Relaxed structures from a DFT study of interstitial B at the coincidence interface of C54 TiSi2(001) with Ta-terminated WC-type TaN(0001)

They can include metastable forms and reference structures, such as a clean host or a free molecule. Learned potentials proposed many of the starting structures, and made any amorphous part.

A slab (BN57Si84Ta76Ti42), relaxed in r2SCAN with the first 59 atoms held:
260
Lattice="11.873 4.1324 0 2.3153 12.3972 0 0 0 34.83" pbc="T T F"
N 11.844 4.145 13.745
N 8.96 4.377 13.738
N 6.085 4.59 13.733
N 10.556 6.762 13.746
N 7.686 6.989 13.722
N 4.837 7.207 13.717
N 1.982 7.398 13.747
N 12.201 9.172 13.735
N 6.466 9.595 13.705
N 3.54 9.807 13.711
N 9.671 14.342 13.713
N 4.454 2.196 13.775
N 1.575 2.393 13.783
N 3.201 4.788 13.755
N 9.325 9.377 13.777
N 10.945 11.767 13.788
N 8.063 11.978 13.762
N 5.159 12.203 13.761
N 12.563 14.166 13.763
Ta 7.452 3.585 15.12
Ta 4.952 8.907 15.101
Ta 4.6 3.892 15.247
Ta 1.677 4.059 15.21
Ta 11.893 5.793 15.221
Ta 8.993 6.063 15.205
Ta 6.201 6.26 15.228
Ta 3.402 6.442 15.21
Ta 10.73 8.451 15.205
Ta 7.803 8.623 15.22
Ta 2.095 9.028 15.248
Ta 12.369 10.837 15.216
Ta 6.556 11.261 15.179
Ta 3.634 11.432 15.209
Ta 11.091 13.462 15.218
Ta 8.157 13.649 15.183
Ta 2.965 1.464 15.34
Ta 9.436 11.041 15.331
Ta 12.641 15.888 15.252
Si 10.111 5.504 17.448
Si 2.297 7.098 17.423
Si 11.968 9.564 17.449
Si 7.32 9.838 17.435
Si 5.025 10.939 17.399
Si 9.688 13.972 17.405
Si 5.088 2.686 17.46
Si 5.08 5.472 17.479
Si 7.348 7.04 17.46
Si 12.4 7.008 17.458
Ti 7.539 4.386 17.619
Ti 4.884 8.118 17.614
Si 2.646 9.87 17.597
Si 12.076 15.005 17.581
Ti 2.792 4.176 17.679
Ti 9.619 8.371 17.657
Ti 11.904 12.332 17.666
Ti 2.766 12.532 17.655
Ti 7.364 12.45 17.655
Si 2.771 1.491 17.88
Si 9.625 11.016 17.877
B 2.17 10.747 5.138
Ta 2.979 1.474 6.514
Ta 7.462 3.646 6.507
Ta 4.587 3.86 6.496
Ta 1.706 4.086 6.514
Ta 11.97 5.857 6.503
Ta 9.081 6.041 6.508
Ta 6.211 6.25 6.505
Ta 3.322 6.463 6.507
Ta 10.701 8.432 6.508
Ta 7.824 8.645 6.503
Ta 4.971 8.842 6.495
Ta 2.055 9.034 6.487
Ta 12.313 10.812 6.513
Ta 9.432 11.037 6.509
Ta 6.563 11.26 6.51
Ta 3.716 11.495 6.488
Ta 11.017 13.414 6.501
Ta 8.164 13.643 6.512
Ta 12.627 15.849 6.489
N 4.469 2.194 7.983
N 1.591 2.419 7.982
N 11.849 4.157 7.959
N 8.947 4.383 7.978
N 6.086 4.582 7.976
N 3.209 4.803 7.981
N 10.587 6.768 7.979
N 7.707 6.979 7.978
N 4.829 7.192 7.971
N 1.94 7.387 7.98
N 12.198 9.156 7.987
N 9.321 9.373 7.98
N 6.444 9.585 7.973
N 3.56 9.805 7.954
N 10.928 11.761 7.981
N 8.053 11.979 7.985
N 5.195 12.212 7.982
N 12.544 14.153 7.958
N 9.662 14.368 7.977
Ta 2.971 1.471 9.414
Ta 7.467 3.641 9.4
Ta 4.586 3.859 9.403
Ta 1.707 4.078 9.411
Ta 11.964 5.817 9.405
Ta 9.085 6.037 9.403
Ta 6.204 6.252 9.398
Ta 3.324 6.469 9.402
Ta 10.7 8.43 9.408
Ta 7.822 8.646 9.401
Ta 4.937 8.865 9.39
Ta 2.058 9.081 9.393
Ta 12.314 10.821 9.41
Ta 9.435 11.039 9.412
Ta 6.554 11.257 9.405
Ta 3.671 11.475 9.395
Ta 11.052 13.43 9.402
Ta 8.167 13.647 9.408
Ta 12.666 15.822 9.396
N 8.969 4.367 10.85
N 4.824 7.196 10.845
N 6.441 9.591 10.847
N 3.553 9.809 10.843
N 4.465 2.192 10.867
N 1.589 2.409 10.869
N 11.846 4.15 10.854
N 6.085 4.583 10.852
N 3.205 4.8 10.859
N 10.583 6.762 10.859
N 7.704 6.98 10.852
N 1.944 7.414 10.856
N 12.2 9.154 10.863
N 9.322 9.376 10.862
N 10.934 11.763 10.864
N 8.056 11.979 10.862
N 5.169 12.203 10.861
N 12.553 14.156 10.853
N 9.669 14.368 10.854
Ta 2.965 1.468 12.335
Ta 7.467 3.639 12.292
Ta 4.583 3.855 12.314
Ta 1.704 4.075 12.318
Ta 11.957 5.819 12.315
Ta 9.082 6.037 12.303
Ta 6.201 6.252 12.295
Ta 3.327 6.465 12.304
Ta 10.699 8.433 12.314
Ta 7.825 8.654 12.301
Ta 4.941 8.866 12.281
Ta 2.059 9.082 12.305
Ta 12.321 10.822 12.315
Ta 9.442 11.04 12.333
Ta 6.556 11.26 12.304
Ta 3.669 11.477 12.302
Ta 11.054 13.425 12.311
Ta 8.168 13.643 12.309
Ta 12.663 15.82 12.309
Ti 3.791 6.248 19.619
Ti 8.612 6.255 19.618
Si 8.685 3.512 19.706
Si 6.182 4.847 19.686
Si 10.971 4.839 19.722
Si 1.403 4.875 19.694
Si 10.999 7.624 19.681
Si 6.227 7.654 19.691
Si 3.726 8.989 19.703
Ti 6.154 10.378 19.697
Si 13.291 11.801 19.724
Ti 8.564 14.522 19.712
Ti 1.46 2.145 19.805
Si 3.917 3.479 19.78
Si 8.487 9.026 19.77
Ti 10.942 10.354 19.8
Si 3.854 11.781 19.791
Si 8.531 11.793 19.829
Si 6.193 13.108 19.831
Si 10.864 13.123 19.804
Ti 13.299 14.519 19.777
Si 3.783 4.878 21.843
Si 8.548 4.877 21.834
Ti 6.2 6.245 21.836
Si 3.843 7.624 21.825
Si 8.609 7.626 21.838
Si 6.13 8.968 21.842
Si 1.449 0.723 21.9
Ti 3.847 2.13 21.917
Si 1.502 3.544 21.905
Si 6.27 3.531 21.863
Ti 1.433 6.249 21.864
Ti 10.968 6.25 21.867
Si 10.896 8.954 21.897
Ti 3.787 10.364 21.875
Ti 8.548 10.37 21.91
Si 6.192 11.744 21.895
Si 10.943 11.777 21.895
Si 13.268 13.121 21.88
Si 8.516 13.152 21.906
Ti 10.916 14.546 21.884
Si 13.32 15.911 21.888
Si 4.964 6.914 23.948
Si 0.312 1.437 24.011
Si 2.599 2.801 24.038
Si 7.37 2.812 24.025
Ti 5.014 4.187 23.988
Ti 9.772 4.195 23.994
Si 2.659 5.56 24.016
Si 7.424 5.572 23.997
Si 9.717 6.932 23.991
Ti 2.625 8.307 23.99
Ti 7.369 8.308 23.979
Ti 12.128 8.31 24.023
Si 5.025 9.699 23.968
Si 9.788 9.696 24.028
Si 2.577 11.07 24.015
Si 7.334 11.065 24
Si 12.089 11.054 23.983
Ti 4.988 12.456 24.013
Ti 9.734 12.452 24.019
Si 7.388 13.849 24.003
Si 12.141 13.84 23.978
Si 5.047 2.791 26.124
Si 4.989 5.591 26.104
Si 9.783 5.577 26.123
Si 2.549 6.942 26.14
Si 7.304 6.947 26.131
Si 12.127 6.918 26.144
Ti 4.975 8.302 26.088
Si 2.673 9.697 26.14
Si 7.378 9.724 26.115
Si 12.092 9.732 26.127
Si 4.978 11.027 26.118
Ti 7.376 12.46 26.122
Ti 12.111 12.452 26.103
Si 12.127 15.174 26.11
Si 2.728 1.421 26.164
Ti 2.627 4.18 26.228
Ti 7.405 4.197 26.216
Ti 9.736 8.301 26.193
Si 9.674 11.061 26.164
Ti 2.616 12.457 26.197
Si 9.801 13.83 26.16
Ti 1.51 2.113 28.241
Si 5.999 5.003 28.25
Ti 3.725 6.233 28.246
Ti 8.511 6.246 28.216
Si 8.381 9.007 28.232
Si 3.975 11.738 28.235
Si 4.029 3.379 28.265
Si 8.79 3.367 28.253
Si 10.784 4.946 28.276
Si 1.241 4.998 28.26
Si 11.103 7.551 28.288
Si 6.122 7.669 28.299
Si 3.839 8.932 28.281
Ti 6.181 10.38 28.295
Ti 10.852 10.372 28.286
Si 8.524 11.839 28.305
Si 13.241 11.834 28.309
Si 6.217 13.096 28.323
Si 10.997 13.069 28.318
Ti 8.624 14.544 28.259
Ti 13.377 14.533 28.262

A slab (BN57Si84Ta76Ti42), relaxed in r2SCAN with the first 59 atoms held:
260
Lattice="11.873 4.1324 0 2.3153 12.3972 0 0 0 34.83" pbc="T T F"
N 11.844 4.145 13.745
N 8.96 4.377 13.738
N 6.085 4.59 13.733
N 10.556 6.762 13.746
N 7.686 6.989 13.722
N 4.837 7.207 13.717
N 1.982 7.398 13.747
N 12.201 9.172 13.735
N 6.466 9.595 13.705
N 3.54 9.807 13.711
N 9.671 14.342 13.713
N 4.454 2.196 13.775
N 1.575 2.393 13.783
N 3.201 4.788 13.755
N 9.325 9.377 13.777
N 10.945 11.767 13.788
N 8.063 11.978 13.762
N 5.159 12.203 13.761
N 12.563 14.166 13.763
Ta 7.452 3.585 15.12
Ta 4.952 8.907 15.101
Ta 4.6 3.892 15.247
Ta 1.677 4.059 15.21
Ta 11.893 5.793 15.221
Ta 8.993 6.063 15.205
Ta 6.201 6.26 15.228
Ta 3.402 6.442 15.21
Ta 10.73 8.451 15.205
Ta 7.803 8.623 15.22
Ta 2.095 9.028 15.248
Ta 12.369 10.837 15.216
Ta 6.556 11.261 15.179
Ta 3.634 11.432 15.209
Ta 11.091 13.462 15.218
Ta 8.157 13.649 15.183
Ta 2.965 1.464 15.34
Ta 9.436 11.041 15.331
Ta 12.641 15.888 15.252
Si 10.111 5.504 17.448
Si 2.297 7.098 17.423
Si 11.968 9.564 17.449
Si 7.32 9.838 17.435
Si 5.025 10.939 17.399
Si 9.688 13.972 17.405
Si 5.088 2.686 17.46
Si 5.08 5.472 17.479
Si 7.348 7.04 17.46
Si 12.4 7.008 17.458
Ti 7.539 4.386 17.619
Ti 4.884 8.118 17.614
Si 2.646 9.87 17.597
Si 12.076 15.005 17.581
Ti 2.792 4.176 17.679
Ti 9.619 8.371 17.657
Ti 11.904 12.332 17.666
Ti 2.766 12.532 17.655
Ti 7.364 12.45 17.655
Si 2.771 1.491 17.88
Si 9.625 11.016 17.877
Ta 2.973 1.469 6.51
Ta 7.47 3.642 6.503
Ta 4.588 3.86 6.507
Ta 1.707 4.078 6.51
Ta 11.966 5.819 6.509
Ta 9.086 6.036 6.504
Ta 6.204 6.253 6.501
Ta 3.323 6.47 6.504
Ta 10.701 8.429 6.508
Ta 7.821 8.647 6.503
Ta 4.939 8.864 6.5
Ta 2.058 9.081 6.504
Ta 12.316 10.82 6.508
Ta 9.436 11.039 6.509
Ta 6.555 11.258 6.506
Ta 3.674 11.475 6.506
Ta 11.05 13.43 6.507
Ta 8.169 13.648 6.508
Ta 12.666 15.823 6.506
N 4.471 2.192 7.983
N 1.591 2.411 7.985
N 11.849 4.152 7.981
N 8.969 4.368 7.977
N 6.086 4.585 7.976
N 3.206 4.802 7.981
N 10.585 6.762 7.981
N 7.704 6.979 7.975
N 4.822 7.195 7.974
N 1.941 7.413 7.979
N 12.2 9.153 7.983
N 9.32 9.373 7.981
N 6.439 9.59 7.975
N 3.556 9.807 7.976
N 10.934 11.763 7.983
N 8.055 11.981 7.982
N 5.172 12.2 7.981
N 12.549 14.155 7.979
N 9.668 14.371 7.98
Ta 2.971 1.469 9.411
Ta 7.468 3.642 9.397
Ta 4.586 3.859 9.404
Ta 1.707 4.077 9.408
Ta 11.964 5.819 9.407
Ta 9.084 6.036 9.399
Ta 6.204 6.253 9.395
Ta 3.322 6.469 9.399
Ta 10.7 8.429 9.405
Ta 7.821 8.647 9.398
Ta 4.939 8.864 9.392
Ta 2.058 9.08 9.4
Ta 12.316 10.82 9.406
Ta 9.436 11.039 9.409
Ta 6.554 11.258 9.401
Ta 3.672 11.475 9.402
Ta 11.05 13.429 9.404
Ta 8.168 13.647 9.404
Ta 12.665 15.823 9.402
N 4.823 7.195 10.845
N 6.442 9.592 10.847
N 3.555 9.808 10.849
N 4.466 2.191 10.867
N 1.59 2.409 10.869
N 11.846 4.152 10.86
N 8.968 4.368 10.852
N 6.084 4.584 10.852
N 3.205 4.799 10.859
N 10.582 6.762 10.859
N 7.703 6.98 10.851
N 1.944 7.412 10.858
N 12.2 9.154 10.862
N 9.322 9.376 10.861
N 10.935 11.761 10.865
N 8.057 11.98 10.861
N 5.171 12.204 10.863
N 12.551 14.155 10.859
N 9.668 14.368 10.854
Ta 2.965 1.468 12.335
Ta 7.467 3.639 12.291
Ta 4.583 3.855 12.313
Ta 1.704 4.075 12.317
Ta 11.957 5.819 12.316
Ta 9.082 6.037 12.303
Ta 6.2 6.252 12.294
Ta 3.327 6.464 12.304
Ta 10.699 8.433 12.312
Ta 7.825 8.654 12.299
Ta 4.942 8.866 12.281
Ta 2.059 9.081 12.308
Ta 12.321 10.821 12.314
Ta 9.443 11.039 12.332
Ta 6.557 11.261 12.303
Ta 3.67 11.477 12.304
Ta 11.054 13.424 12.311
Ta 8.168 13.643 12.307
Ta 12.662 15.821 12.311
Ti 3.792 6.253 19.62
Ti 8.614 6.257 19.617
Si 8.686 3.515 19.704
Si 10.971 4.841 19.724
Si 1.405 4.875 19.694
Si 6.184 4.851 19.69
Si 11.001 7.625 19.683
Si 6.231 7.657 19.697
Si 3.725 8.99 19.707
Ti 6.154 10.377 19.699
Si 13.292 11.804 19.724
Ti 8.564 14.523 19.711
Ti 1.462 2.145 19.804
Si 3.917 3.481 19.779
Si 8.486 9.025 19.772
Ti 10.942 10.354 19.798
Si 3.854 11.78 19.794
Si 8.528 11.792 19.828
Si 6.193 13.106 19.832
Si 10.866 13.123 19.802
Ti 13.299 14.521 19.777
Si 3.785 4.883 21.842
Si 8.551 4.88 21.833
Ti 6.197 6.249 21.849
Si 3.847 7.627 21.836
Si 8.609 7.627 21.842
Si 1.452 0.722 21.902
Ti 3.85 2.131 21.913
Si 1.504 3.545 21.901
Si 6.272 3.53 21.859
Ti 1.433 6.251 21.861
Ti 10.97 6.253 21.871
Si 6.124 8.97 21.854
Si 10.893 8.958 21.896
Ti 3.792 10.362 21.881
Ti 8.55 10.369 21.91
Si 6.195 11.743 21.9
Si 10.941 11.777 21.892
Si 13.27 13.123 21.879
Si 8.519 13.152 21.902
Ti 10.916 14.547 21.879
Si 13.324 15.913 21.888
Si 0.316 1.443 24.014
Si 2.606 2.807 24.037
Si 7.379 2.809 24.024
Ti 5.021 4.19 23.976
Ti 9.78 4.199 23.997
Si 2.666 5.567 24.012
Si 7.431 5.567 23.989
Si 4.962 6.927 23.984
Si 9.721 6.939 24.001
Ti 2.621 8.308 23.998
Ti 7.37 8.309 23.989
Ti 12.128 8.315 24.011
Si 5.028 9.706 24.012
Si 9.781 9.695 24.04
Si 2.574 11.062 24.017
Si 7.335 11.055 24
Si 12.088 11.053 23.975
Ti 4.986 12.454 24.022
Ti 9.734 12.451 24.016
Si 7.387 13.847 23.994
Si 12.135 13.843 23.975
Si 5.092 2.789 26.104
Si 5.014 5.563 26.104
Si 9.819 5.571 26.126
Si 2.533 6.934 26.145
Si 7.33 6.931 26.12
Si 12.147 6.94 26.131
Si 2.689 9.71 26.142
Si 7.324 9.737 26.129
Si 12.055 9.729 26.112
Ti 12.099 12.436 26.085
Ti 7.371 12.467 26.103
Si 12.149 15.16 26.122
Si 2.751 1.441 26.17
Ti 2.639 4.19 26.21
Ti 7.445 4.193 26.209
Ti 4.963 8.291 26.163
Ti 9.71 8.312 26.221
Si 4.907 11.05 26.154
Si 9.649 11.074 26.164
Ti 2.634 12.472 26.178
Si 9.817 13.829 26.158
Ti 1.58 2.249 28.239
Si 4.077 3.322 28.242
Si 6.013 4.923 28.248
Si 1.202 5.057 28.246
Ti 3.7 6.126 28.217
Ti 8.571 6.248 28.221
Si 8.836 3.392 28.263
Si 10.875 4.967 28.265
Si 6.265 7.531 28.26
Si 11.137 7.584 28.266
Si 8.314 9.102 28.266
Ti 5.997 10.34 28.306
Ti 10.827 10.416 28.276
Si 8.419 11.788 28.319
Si 13.212 11.803 28.319
Si 6.268 13.101 28.34
Si 11.059 13.121 28.307
Ti 8.645 14.498 28.267
Ti 13.477 14.56 28.297
Si 3.69 8.682 28.442
Si 3.915 12.088 28.458
B 3.801 10.382 29.265

A slab (BN57Si84Ta76Ti42), relaxed in r2SCAN with the first 59 atoms held:
260
Lattice="11.873 4.1324 0 2.3153 12.3972 0 0 0 34.83" pbc="T T F"
N 11.844 4.145 13.745
N 8.96 4.377 13.738
N 6.085 4.59 13.733
N 10.556 6.762 13.746
N 7.686 6.989 13.722
N 4.837 7.207 13.717
N 1.982 7.398 13.747
N 12.201 9.172 13.735
N 6.466 9.595 13.705
N 3.54 9.807 13.711
N 9.671 14.342 13.713
N 4.454 2.196 13.775
N 1.575 2.393 13.783
N 3.201 4.788 13.755
N 9.325 9.377 13.777
N 10.945 11.767 13.788
N 8.063 11.978 13.762
N 5.159 12.203 13.761
N 12.563 14.166 13.763
Ta 7.452 3.585 15.12
Ta 4.952 8.907 15.101
Ta 4.6 3.892 15.247
Ta 1.677 4.059 15.21
Ta 11.893 5.793 15.221
Ta 8.993 6.063 15.205
Ta 6.201 6.26 15.228
Ta 3.402 6.442 15.21
Ta 10.73 8.451 15.205
Ta 7.803 8.623 15.22
Ta 2.095 9.028 15.248
Ta 12.369 10.837 15.216
Ta 6.556 11.261 15.179
Ta 3.634 11.432 15.209
Ta 11.091 13.462 15.218
Ta 8.157 13.649 15.183
Ta 2.965 1.464 15.34
Ta 9.436 11.041 15.331
Ta 12.641 15.888 15.252
Si 10.111 5.504 17.448
Si 2.297 7.098 17.423
Si 11.968 9.564 17.449
Si 7.32 9.838 17.435
Si 5.025 10.939 17.399
Si 9.688 13.972 17.405
Si 5.088 2.686 17.46
Si 5.08 5.472 17.479
Si 7.348 7.04 17.46
Si 12.4 7.008 17.458
Ti 7.539 4.386 17.619
Ti 4.884 8.118 17.614
Si 2.646 9.87 17.597
Si 12.076 15.005 17.581
Ti 2.792 4.176 17.679
Ti 9.619 8.371 17.657
Ti 11.904 12.332 17.666
Ti 2.766 12.532 17.655
Ti 7.364 12.45 17.655
Si 2.771 1.491 17.88
Si 9.625 11.016 17.877
Ta 2.973 1.469 6.51
Ta 7.47 3.642 6.503
Ta 4.588 3.86 6.507
Ta 1.707 4.078 6.51
Ta 11.966 5.819 6.509
Ta 9.086 6.036 6.504
Ta 6.204 6.253 6.501
Ta 3.323 6.47 6.504
Ta 10.701 8.429 6.508
Ta 7.821 8.647 6.503
Ta 4.939 8.864 6.5
Ta 2.058 9.081 6.504
Ta 12.316 10.82 6.508
Ta 9.436 11.039 6.509
Ta 6.555 11.258 6.506
Ta 3.674 11.475 6.506
Ta 11.05 13.43 6.507
Ta 8.169 13.648 6.508
Ta 12.666 15.823 6.506
N 4.471 2.192 7.983
N 1.591 2.411 7.985
N 11.849 4.152 7.981
N 8.969 4.368 7.977
N 6.086 4.585 7.976
N 3.206 4.802 7.981
N 10.585 6.762 7.981
N 7.704 6.979 7.975
N 4.822 7.195 7.974
N 1.941 7.413 7.979
N 12.2 9.153 7.983
N 9.32 9.373 7.981
N 6.439 9.59 7.975
N 3.556 9.807 7.976
N 10.934 11.763 7.983
N 8.055 11.981 7.982
N 5.172 12.2 7.981
N 12.549 14.155 7.979
N 9.668 14.371 7.98
Ta 2.971 1.469 9.411
Ta 7.468 3.642 9.397
Ta 4.586 3.858 9.404
Ta 1.707 4.077 9.408
Ta 11.964 5.819 9.407
Ta 9.084 6.036 9.399
Ta 6.204 6.253 9.395
Ta 3.322 6.469 9.399
Ta 10.7 8.429 9.405
Ta 7.821 8.647 9.398
Ta 4.939 8.864 9.392
Ta 2.058 9.08 9.4
Ta 12.316 10.82 9.406
Ta 9.436 11.039 9.409
Ta 6.554 11.258 9.401
Ta 3.672 11.475 9.401
Ta 11.05 13.429 9.404
Ta 8.168 13.647 9.404
Ta 12.665 15.823 9.402
N 4.823 7.195 10.845
N 6.442 9.592 10.847
N 3.555 9.808 10.849
N 4.466 2.191 10.867
N 1.59 2.409 10.869
N 11.846 4.152 10.86
N 8.968 4.368 10.852
N 6.084 4.584 10.852
N 3.205 4.799 10.859
N 10.582 6.762 10.859
N 7.703 6.98 10.851
N 1.944 7.412 10.858
N 12.2 9.154 10.862
N 9.322 9.376 10.861
N 10.935 11.761 10.864
N 8.057 11.98 10.861
N 5.171 12.204 10.863
N 12.551 14.155 10.859
N 9.668 14.368 10.854
Ta 2.965 1.468 12.335
Ta 7.467 3.639 12.291
Ta 4.583 3.855 12.313
Ta 1.704 4.075 12.317
Ta 11.957 5.819 12.316
Ta 9.082 6.037 12.303
Ta 6.2 6.252 12.294
Ta 3.327 6.464 12.304
Ta 10.699 8.433 12.312
Ta 7.825 8.654 12.299
Ta 4.942 8.866 12.281
Ta 2.059 9.081 12.308
Ta 12.321 10.821 12.314
Ta 9.443 11.039 12.332
Ta 6.557 11.261 12.303
Ta 3.67 11.477 12.304
Ta 11.054 13.424 12.311
Ta 8.168 13.643 12.307
Ta 12.662 15.821 12.311
Ti 3.793 6.251 19.613
Ti 8.614 6.257 19.624
Si 8.686 3.514 19.712
Si 6.187 4.849 19.686
Si 10.974 4.843 19.722
Si 1.405 4.88 19.696
Si 11.001 7.628 19.681
Si 6.231 7.655 19.692
Si 3.727 8.989 19.698
Ti 6.154 10.377 19.695
Si 13.294 11.803 19.725
Ti 8.566 14.52 19.713
Ti 1.462 2.149 19.798
Si 3.917 3.478 19.772
Si 8.489 9.023 19.779
Ti 10.943 10.357 19.806
Si 3.854 11.783 19.783
Si 8.532 11.788 19.832
Si 6.196 13.104 19.827
Si 10.864 13.119 19.814
Ti 13.299 14.519 19.779
Si 3.797 4.883 21.828
Si 8.553 4.88 21.847
Ti 6.21 6.248 21.838
Si 3.844 7.624 21.817
Si 6.138 8.967 21.845
Si 1.448 0.725 21.883
Ti 3.856 2.129 21.9
Si 1.497 3.549 21.891
Si 6.279 3.533 21.858
Ti 1.425 6.254 21.869
Ti 10.964 6.259 21.867
Si 8.622 7.629 21.856
Si 10.89 8.957 21.913
Ti 3.794 10.361 21.859
Ti 8.556 10.367 21.923
Si 6.203 11.742 21.889
Si 10.949 11.774 21.916
Si 8.53 13.149 21.908
Si 13.265 13.121 21.885
Ti 10.925 14.542 21.897
Si 13.312 15.916 21.887
Si 4.979 6.93 23.943
Si 0.308 1.456 23.983
Si 2.61 2.797 23.997
Si 7.377 2.828 24.015
Ti 5.022 4.194 23.976
Ti 9.786 4.198 24.012
Si 2.668 5.561 23.97
Si 7.449 5.598 24.008
Si 9.726 6.943 24.047
Ti 2.632 8.304 23.984
Ti 7.371 8.312 23.993
Ti 12.145 8.321 24.025
Si 5.028 9.716 23.966
Si 2.576 11.047 23.969
Si 12.075 11.043 24.032
Si 7.335 11.054 24.004
Ti 9.724 12.443 24.036
Ti 4.982 12.452 23.991
Si 12.137 13.81 24.016
Si 7.386 13.85 23.99
Si 9.797 9.684 24.073
Si 2.729 1.44 26.124
Si 5.036 2.801 26.112
Ti 2.655 4.183 26.131
Si 5.04 5.597 26.092
Si 2.606 6.91 26.104
Si 12.158 6.904 26.139
Ti 4.99 8.319 26.076
Si 2.642 9.697 26.121
Si 7.354 9.734 26.129
Si 4.918 11.059 26.114
Ti 2.614 12.44 26.084
Ti 7.352 12.463 26.101
Si 9.756 13.869 26.14
Si 12.107 15.163 26.129
Ti 7.443 4.214 26.21
Si 9.87 5.563 26.193
Si 7.333 6.966 26.187
Si 12.149 9.683 26.187
Si 9.641 11.066 26.215
Ti 12.092 12.428 26.208
Ti 9.748 8.312 26.296
Si 3.957 3.485 28.208
Si 6.074 5.004 28.228
Si 1.586 7.533 28.243
Si 3.787 8.929 28.232
Ti 1.602 2.113 28.253
Ti 6.245 2.193 28.273
Si 8.826 3.431 28.271
Si 11.092 4.787 28.335
Si 1.429 4.889 28.288
Ti 3.809 6.219 28.253
Ti 8.632 6.321 28.274
Si 6.096 7.682 28.306
Ti 10.87 10.296 28.296
Ti 6.032 10.419 28.263
Si 3.729 11.852 28.278
Si 6.227 13.095 28.286
Si 10.717 13.165 28.279
Ti 13.318 14.438 28.27
Si 11.323 7.435 28.423
Si 8.163 9.187 28.405
Si 8.408 11.854 28.354
B 9.738 8.309 28.816
